Relaxed crystal structures

K2TeCl6 (P21/c), relaxed in HSEsol:
{"group": "P2_1/c", "cell": {"a": 7.077, "b": 7.585, "c": 12.108, "beta": 124.58}, "sites": [["K", "4e", 0.2717, 0.0769, 0.7493], ["Te", "2a", 0, 0, 0], ["Cl", "4e", 0.1625, 0.0173, 0.2467], ["Cl", "4e", 0.2224, 0.7184, 0.04], ["Cl", "4e", 0.3356, 0.1816, 0.0428]]}

K3Zr2Cl9 (P63/m), relaxed in HSEsol:
{"group": "P6_3/m", "cell": {"a": 7.258, "c": 17.564}, "sites": [["K", "2a", 0, 0, 0.25], ["K", "4f", "1/3", "2/3", 0.5525], ["Zr", "4f", "1/3", "2/3", 0.3328], ["Cl", "6h", 0.43, 0.4361, 0.25], ["Cl", "12i", 0.1002, 0.3463, 0.4091]]}

KScCl3 (P63/mmc), relaxed in HSEsol:
{"group": "P6_3/mmc", "cell": {"a": 7.132, "c": 5.888}, "sites": [["K", "2c", "1/3", "2/3", 0.25], ["Sc", "2a", 0, 0, 0], ["Cl", "6h", 0.8311, 0.6622, 0.25]]}

K3AgCl6 (P21/c), relaxed in HSEsol:
{"group": "P2_1/n", "cell": {"a": 7.77, "b": 6.445, "c": 11.774, "beta": 101.7}, "sites": [["K", "4e", 1.0218, 0.4541, 0.7755], ["Ag", "2a", 0, 0, 0], ["K", "2d", 0, 0, 0.5], ["Cl", "4e", 0.1629, 0.2954, 0.044], ["Cl", "4e", 0.7613, 0.1917, 0.9097], ["Cl", "4e", 0.095, -0.0413, 0.7574]]}

K2PdCl5 (P4/mmm), relaxed in HSEsol:
{"group": "P4/mmm", "cell": {"a": 6.796, "c": 4.881}, "sites": [["K", "2e", 0, 0.5, 0.5], ["Pd", "1a", 0, 0, 0], ["Cl", "1b", 0, 0, 0.5], ["Cl", "4j", 0.24, 0.24, 0]]}

K10Pd5Cl24 (P4/mmm), relaxed in HSEsol:
{"group": "P4/mmm", "cell": {"a": 6.844, "c": 23.682}, "sites": [["K", "4i", 0, 0.5, 0.0984], ["K", "4i", 0, 0.5, 0.3156], ["K", "2e", 0, 0.5, 0.5], ["Pd", "1a", 0, 0, 0], ["Pd", "2g", 0, 0, 0.2065], ["Pd", "2g", 0, 0, 0.4163], ["Cl", "2g", 0, 0, 0.1084], ["Cl", "2g", 0, 0, 0.3042], ["Cl", "4j", 0.2381, 0.2381, 0], ["Cl", "8r", 0.2379, 0.2379, 0.2063], ["Cl", "8r", 0.2368, 0.2368, 0.4146]]}

K2MoCl4 (P4/mmm), relaxed in HSEsol:
{"group": "P4/mmm", "cell": {"a": 7.284, "c": 7.571}, "sites": [["K", "2f", 0, 0.5, 0], ["K", "2e", 0, 0.5, 0.5], ["Mo", "2g", 0, 0, 0.1419], ["Cl", "8r", 0.227, 0.227, 0.2303]]}

K2PtCl5 (P4/mmm), relaxed in HSEsol:
{"group": "P4/mmm", "cell": {"a": 6.79, "c": 9.967}, "sites": [["K", "4i", 0, 0.5, 0.2606], ["Pt", "1a", 0, 0, 0], ["Pt", "1b", 0, 0, 0.5], ["Cl", "2g", 0, 0, 0.2377], ["Cl", "4j", 0.2402, 0.2402, 0], ["Cl", "4k", 0.2401, 0.2401, 0.5]]}

K10Pt5Cl24 (P4/mmm), relaxed in HSEsol:
{"group": "P4/mmm", "cell": {"a": 6.819, "c": 24.232}, "sites": [["K", "4i", 0, 0.5, 0.0971], ["K", "4i", 0, 0.5, 0.3178], ["K", "2e", 0, 0.5, 0.5], ["Pt", "1a", 0, 0, 0], ["Pt", "2g", 0, 0, 0.2067], ["Pt", "2g", 0, 0, 0.4168], ["Cl", "2g", 0, 0, 0.1115], ["Cl", "2g", 0, 0, 0.3019], ["Cl", "4j", 0.2386, 0.2386, 0], ["Cl", "8r", 0.2393, 0.2393, 0.2066], ["Cl", "8r", 0.2376, 0.2376, 0.4144]]}

K10Pd5Cl24 (P4/mmm), relaxed in HSEsol:
{"group": "P4/mmm", "cell": {"a": 7.003, "c": 22.059}, "sites": [["K", "4i", 0, 0.5, 0.0948], ["K", "4i", 0, 0.5, 0.3127], ["K", "2e", 0, 0.5, 0.5], ["Pd", "1a", 0, 0, 0], ["Pd", "2h", 0.5, 0.5, 0.2037], ["Pd", "2g", 0, 0, 0.4092], ["Cl", "2h", 0.5, 0.5, 0.1003], ["Cl", "2h", 0.5, 0.5, 0.3072], ["Cl", "4j", 0.2294, 0.2294, 0], ["Cl", "8r", 0.2677, 0.2677, 0.2037], ["Cl", "8r", 0.2301, 0.2301, 0.4077]]}

K10Pd5Cl24 (P4mm), relaxed in HSEsol:
{"group": "P4mm", "cell": {"a": 6.981, "c": 21.923}, "sites": [["K", "2c", 0.5, 0, 0.1091], ["K", "2c", 0.5, 0, 0.3266], ["K", "2c", 0.5, 0, 0.5156], ["K", "2c", 0.5, 0, 0.7022], ["K", "2c", 0.5, 0, 0.8916], ["Pd", "1a", 0, 0, 0.0006], ["Pd", "1b", 0.5, 0.5, 0.2176], ["Pd", "1a", 0, 0, 0.4241], ["Pd", "1a", 0, 0, 0.6081], ["Pd", "1b", 0.5, 0.5, 0.7947], ["Cl", "1a", 0, 0, 0.1057], ["Cl", "1a", 0, 0, 0.8971], ["Cl", "1b", 0.5, 0.5, 0.1125], ["Cl", "1b", 0.5, 0.5, 0.3211], ["Cl", "4d", 0.2327, 0.2327, 0.0004], ["Cl", "4d", 0.2673, 0.2673, 0.2178], ["Cl", "4d", 0.2307, 0.2307, 0.4226], ["Cl", "4d", 0.2314, 0.2314, 0.6087], ["Cl", "4d", 0.2693, 0.2693, 0.7956]]}

K10Pd5Cl24 (P4mm), relaxed in HSEsol:
{"group": "P4mm", "cell": {"a": 6.94, "c": 22.344}, "sites": [["K", "2c", 0.5, 0, 0.1198], ["K", "2c", 0.5, 0, 0.3154], ["K", "2c", 0.5, 0, 0.4989], ["K", "2c", 0.5, 0, 0.6854], ["K", "2c", 0.5, 0, 0.8993], ["Pd", "1a", 0, 0, 0.0056], ["Pd", "1a", 0, 0, 0.2255], ["Pd", "1a", 0, 0, 0.4062], ["Pd", "1a", 0, 0, 0.588], ["Pd", "1b", 0.5, 0.5, 0.7914], ["Cl", "1a", 0, 0, 0.1074], ["Cl", "1a", 0, 0, 0.9012], ["Cl", "1b", 0.5, 0.5, 0.6898], ["Cl", "1b", 0.5, 0.5, 0.8944], ["Cl", "4d", 0.2343, 0.2343, 0.0074], ["Cl", "4d", 0.2337, 0.2337, 0.2241], ["Cl", "4d", 0.2327, 0.2327, 0.4062], ["Cl", "4d", 0.232, 0.232, 0.5895], ["Cl", "4d", 0.266, 0.266, 0.7912]]}
